Relaxed structures: Pnma BaCl2(001) on Pm-3m SrTiO3(100)

3 cells of BaCl2(001) on 7 of SrTiO3(100), with [1-10] along [012]; the film is strained by +0.9% and −4.4% in the plane and +1.7% along its normal. The learned potential PET-MAD placed the film on the substrate, for up to three pairs of terminations. DFT then relaxed up to 6 Å on each side of the interface, with the rest of the substrate held and the rest of the film rigid, and the same atoms of each slab alone.

The strained slab of Pnma BaCl2(001) alone (24 Ba and 48 Cl atoms), relaxed in r2SCAN+rVV10:
72
Lattice="3.902 7.804 0 -11.7059 3.902 0 0 0 32" pbc="T T F"
Cl -0.884 2.717 7.127
Cl -3.482 6.616 7.125
Cl -6.083 10.521 7.123
Cl -6.29 2.176 7.934
Ba -3.651 3.719 7.854
Cl -8.887 6.082 7.935
Cl 0.216 6.081 7.93
Ba -6.248 7.625 7.856
Ba 2.856 7.625 7.857
Cl -3.099 1.296 9.536
Cl -5.698 5.198 9.536
Cl -8.297 9.101 9.536
Ba -8.321 3.7 9.82
Ba 0.785 3.702 9.825
Ba -1.816 7.597 9.821
Cl -11.376 4.542 10.502
Cl -2.27 4.54 10.498
Cl -4.871 8.441 10.5
Cl -5.513 2.561 11.923
Cl -8.116 6.463 11.919
Cl 0.988 6.461 11.915
Ba -2.424 1.729 12.461
Ba -5.025 5.631 12.461
Ba -7.626 9.533 12.461
Cl -8.906 3.269 12.941
Cl 0.199 3.269 12.941
Cl -2.402 7.171 12.941
Cl -0.446 0.187 14.275
Cl -3.047 4.089 14.275
Cl -5.649 7.991 14.275
Ba -9.528 5.63 14.751
Ba -0.423 5.63 14.751
Ba -3.024 9.532 14.751
Cl -6.429 4.785 15.27
Cl -9.03 8.688 15.27
Cl 0.075 8.688 15.27
Cl -0.574 2.835 16.737
Cl -3.175 6.737 16.737
Cl -5.777 10.639 16.737
Ba -3.675 3.679 17.256
Ba -6.276 7.581 17.256
Ba 2.828 7.581 17.256
Cl -6.297 2.137 17.733
Cl -8.898 6.039 17.733
Cl 0.206 6.039 17.733
Cl -3.052 1.318 19.066
Cl -5.654 5.22 19.066
Cl -8.255 9.122 19.066
Ba -8.274 3.677 19.546
Ba 0.831 3.677 19.546
Ba -1.77 7.579 19.546
Cl -11.368 4.508 20.087
Cl -2.264 4.508 20.087
Cl -4.865 8.41 20.087
Cl -5.522 2.583 21.506
Cl -8.123 6.485 21.506
Cl 0.982 6.485 21.506
Ba -2.462 1.741 22.182
Ba -5.064 5.643 22.182
Ba -7.665 9.545 22.182
Cl -8.947 3.244 22.472
Cl 0.157 3.244 22.472
Cl -2.444 7.146 22.472
Cl -0.429 0.222 24.071
Cl -3.031 4.124 24.071
Cl -5.632 8.026 24.071
Ba -9.498 5.668 24.153
Ba -0.394 5.667 24.153
Ba -2.995 9.569 24.153
Cl -6.728 4.66 24.877
Cl -9.33 8.562 24.877
Cl -0.225 8.562 24.877

The interface (24 Ba, 48 Cl, 105 O, 35 Sr and 35 Ti atoms), relaxed in r2SCAN+rVV10:
247
Lattice="3.902 7.804 0 -11.7059 3.902 0 0 0 51.2" pbc="T T F"
O -3.856 1.979 6.888
O 0.046 1.979 6.888
O -9.717 3.936 6.882
O -5.815 3.936 6.882
O -1.913 3.936 6.882
O -7.758 5.881 6.888
O -3.856 5.881 6.888
O 0.046 5.881 6.888
O -9.717 7.838 6.882
O -5.815 7.838 6.882
O -1.913 7.838 6.882
O 1.989 7.838 6.882
O -7.758 9.783 6.888
O -3.856 9.783 6.888
Ti -2.012 1.905 6.976
Ti -9.816 5.807 6.976
Ti -5.914 5.807 6.976
Ti -2.012 5.807 6.976
Ti 1.89 5.807 6.976
Ti -5.914 9.709 6.976
Ti -2.012 9.709 6.976
Sr -7.839 3.886 8.716
Sr -3.937 3.886 8.716
Sr -0.035 3.886 8.716
Sr -7.839 7.788 8.716
Sr -3.937 7.788 8.716
Sr -0.035 7.788 8.716
Sr 3.867 7.788 8.716
O -5.834 1.957 8.816
O -1.932 1.957 8.816
O -9.736 5.859 8.816
O -5.834 5.859 8.816
O -1.932 5.859 8.816
O 1.969 5.859 8.816
O -5.834 9.761 8.816
Ti -1.994 1.948 10.784
O -3.88 1.952 10.767
O 0.022 1.952 10.767
O -9.727 3.902 10.767
O -5.825 3.902 10.767
O -1.923 3.902 10.767
Ti -9.798 5.85 10.784
Ti -5.896 5.85 10.784
Ti -1.994 5.85 10.784
Ti 1.908 5.85 10.784
O -7.782 5.854 10.767
O -3.88 5.854 10.767
O 0.022 5.854 10.767
O -9.727 7.804 10.767
O -5.825 7.804 10.767
O -1.923 7.804 10.767
O 1.979 7.804 10.767
O -7.782 9.755 10.767
Ti -5.896 9.752 10.784
O -3.88 9.755 10.767
Ti -1.994 9.752 10.784
Sr 0 0 12.706
O -5.853 1.951 12.706
O -1.951 1.951 12.706
Sr -7.804 3.902 12.706
Sr -3.902 3.902 12.706
Sr 0 3.902 12.706
O -9.755 5.853 12.706
O -5.853 5.853 12.706
O -1.951 5.853 12.706
O 1.951 5.853 12.706
Sr -7.804 7.804 12.706
Sr -3.902 7.804 12.706
Sr 0 7.804 12.706
O -5.853 9.755 12.706
Ti -5.853 1.951 14.657
O -3.902 1.951 14.657
Ti -1.951 1.951 14.657
O 0 1.951 14.657
O -9.755 3.902 14.657
O -5.853 3.902 14.657
O -1.951 3.902 14.657
O 1.951 3.902 14.657
Ti -9.755 5.853 14.657
O -7.804 5.853 14.657
Ti -5.853 5.853 14.657
O -3.902 5.853 14.657
Ti -1.951 5.853 14.657
O 0 5.853 14.657
Ti 1.951 5.853 14.657
O -5.853 7.804 14.657
O -1.951 7.804 14.657
O 1.951 7.804 14.657
O -7.804 9.755 14.657
Ti -5.853 9.755 14.657
O -3.902 9.755 14.657
Sr 0 0 16.608
O -5.853 1.951 16.608
O -1.951 1.951 16.608
Sr -7.804 3.902 16.608
Sr -3.902 3.902 16.608
Sr 0 3.902 16.608
O -9.755 5.853 16.608
O -5.853 5.853 16.608
O -1.951 5.853 16.608
O 1.951 5.853 16.608
Sr -7.804 7.804 16.608
Sr -3.902 7.804 16.608
Sr 0 7.804 16.608
O -5.853 9.755 16.608
Ti -5.853 1.951 18.559
O -3.902 1.951 18.559
Ti -1.951 1.951 18.559
O 0 1.951 18.559
O -9.755 3.902 18.559
O -5.853 3.902 18.559
O -1.951 3.902 18.559
O 1.951 3.902 18.559
Ti -9.755 5.853 18.559
O -7.804 5.853 18.559
Ti -5.853 5.853 18.559
O -3.902 5.853 18.559
Ti -1.951 5.853 18.559
O 0 5.853 18.559
Ti 1.951 5.853 18.559
O -5.853 7.804 18.559
O -1.951 7.804 18.559
O 1.951 7.804 18.559
O -7.804 9.755 18.559
Ti -5.853 9.755 18.559
O -3.902 9.755 18.559
Sr -3.907 3.899 20.445
O -5.888 1.994 20.487
O -1.926 1.979 20.519
Sr -7.813 3.889 20.482
Sr 0.009 3.905 20.474
O -9.742 5.835 20.494
O -1.939 5.819 20.482
O -5.867 5.879 20.525
O 1.929 5.865 20.478
Sr -7.816 7.803 20.462
Sr -3.893 7.807 20.46
Sr -0.013 7.793 20.462
O -5.821 9.725 20.531
Sr -7.804 11.689 20.451
O -3.881 1.978 22.408
O 1.944 3.909 22.415
O -3.909 5.82 22.392
O -1.948 7.83 22.36
O 1.944 7.813 22.409
O -7.809 9.74 22.37
Ti -1.958 1.925 22.469
O -0.009 1.944 22.499
O -9.756 3.881 22.485
O -5.867 3.916 22.458
Ti -9.762 5.836 22.506
O -7.768 5.846 22.498
Ti -5.838 5.829 22.478
Ti -1.942 5.838 22.494
Ti 1.936 5.847 22.49
O 0.002 5.85 22.477
Ti -5.888 9.739 22.531
Ti -1.961 9.751 22.51
O -1.912 3.883 22.55
O -5.849 7.786 22.559
O -3.931 9.765 22.573
Sr -3.855 3.848 24.133
Sr 3.869 7.803 24.142
Sr -7.902 7.764 24.179
Sr -3.853 7.783 24.178
Sr -0.081 7.78 24.239
Sr -7.798 3.913 24.315
Sr 0.078 3.895 24.346
O -9.692 5.92 24.333
O -2.037 6.012 24.313
O -5.745 1.973 24.362
O 2.025 5.893 24.367
O -2.021 1.82 24.533
O -6.11 9.754 24.518
O -5.689 5.751 24.586
Cl -1.821 4.492 26.822
Cl -10.908 4.719 26.863
Cl -4.147 8.347 26.971
Ba -2.076 1.575 27.209
Ba -4.886 5.471 27.155
Cl -9.661 7.923 27.158
Ba -6.907 9.58 27.171
Cl -0.715 7.774 27.266
Cl -7.503 3.895 27.369
Cl -4.126 3.103 28.899
Cl 2.513 6.937 28.93
Cl -6.696 7.067 28.921
Ba -0.121 5.486 29.275
Ba -9.287 5.607 29.351
Ba -2.694 9.359 29.413
Cl -3.224 6.299 29.946
Cl -0.637 2.462 29.96
Cl -5.759 10.284 29.995
Cl -6.47 4.396 31.325
Cl -9.073 8.278 31.348
Cl 0.025 8.285 31.292
Ba -3.371 3.553 31.87
Ba -5.972 7.455 31.87
Ba 3.133 7.455 31.87
Cl -9.853 5.093 32.35
Cl -0.748 5.093 32.35
Cl -3.349 8.995 32.35
Cl -1.393 2.011 33.685
Cl -3.994 5.913 33.685
Cl -6.596 9.815 33.685
Ba -7.873 3.552 34.161
Ba 1.231 3.552 34.161
Ba -1.37 7.454 34.161
Cl -4.774 2.708 34.68
Cl -7.376 6.609 34.68
Cl 1.729 6.609 34.68
Cl -10.626 4.659 36.147
Cl -1.521 4.659 36.147
Cl -4.123 8.561 36.147
Ba -2.021 1.601 36.666
Ba -4.622 5.503 36.666
Ba -7.223 9.405 36.666
Cl -7.244 3.961 37.142
Cl 1.861 3.961 37.142
Cl -0.74 7.862 37.142
Cl -3.999 3.142 38.475
Cl -6.601 7.043 38.475
Cl 2.504 7.043 38.475
Ba -9.221 5.501 38.955
Ba -0.116 5.501 38.955
Ba -2.718 9.403 38.955
Cl -0.609 2.43 39.496
Cl -3.211 6.332 39.496
Cl -5.812 10.234 39.496
Cl -6.469 4.407 40.915
Cl -9.07 8.309 40.915
Cl 0.035 8.309 40.915
Ba -3.409 3.565 41.591
Ba -6.011 7.467 41.591
Ba 3.094 7.467 41.591
Cl -9.894 5.067 41.882
Cl -0.79 5.067 41.882
Cl -3.391 8.97 41.882
Cl -1.376 2.046 43.48
Cl -3.978 5.948 43.48
Cl -6.579 9.85 43.48
Ba -7.844 3.59 43.562
Ba 1.26 3.59 43.562
Ba -1.341 7.491 43.562
Cl -5.074 2.582 44.286
Cl -7.676 6.484 44.286
Cl 1.429 6.484 44.286
